Computed properties of La3Zn2Hg4 (C2/m)

La3Zn2Hg4 was derived from La3Zn2In4 (C2/m; itself a constructed crystal) by replacing In by Hg.

PBEsol: plane-wave DFT (VASP), gave the structure
SevenNet-0: machine-learned potential, relaxed for itself

Computing times, on virtual CPUs of a shared Intel Xeon server
Method | k-points | One run
PBEsol (VASP) | 7×7×4 | 3.4 min on 4 CPUs
SevenNet-0 | n/a | under 1 s on 1 CPU
One run is the wall time to compute the 9-atom cell from scratch, at fixed geometry with those k-points, plus any analysis of its bands, orbitals and charges, which differs between methods.

The density of states is a broadened average over interpolated bands, and can be 20% or more from the value at the Fermi level itself.

data_La3Zn2Hg4
_symmetry_space_group_name_H-M 'C2/m'
_symmetry_Int_Tables_number 12
_cell_length_a 11.053
_cell_length_b 4.851
_cell_length_c 9.073
_cell_angle_alpha 90
_cell_angle_beta 116.91
_cell_angle_gamma 90
loop_
_atom_site_label
_atom_site_fract_x
_atom_site_fract_y
_atom_site_fract_z
Zn1 0.6156 0 0.2841
Hg1 0.0672 0 0.3905
Hg2 0.7138 0 0.0588
La1 0 0 0
La2 0.3391 0 0.335

Property | Method and value
Formation energy (eV/atom) | PBEsol gives −0.517, SevenNet-0 gives −0.459
Volume per atom (Å³) | PBEsol gives 24.10, SevenNet-0 gives 26.03
Bulk modulus (GPa) | SevenNet-0 gives 49
Density of states at E_F (states/eV per atom) | PBEsol gives 0.74

It has no band gap in PBEsol, and the states at the Fermi level are mainly La d and Hg p. PBEsol in the program GPAW has no result, as it didn't converge within the allowed steps. r2SCAN in the program GPAW has no result, as it didn't converge within the allowed steps.

At 0 K, SevenNet-0 finds a vibration that is very soft or unstable.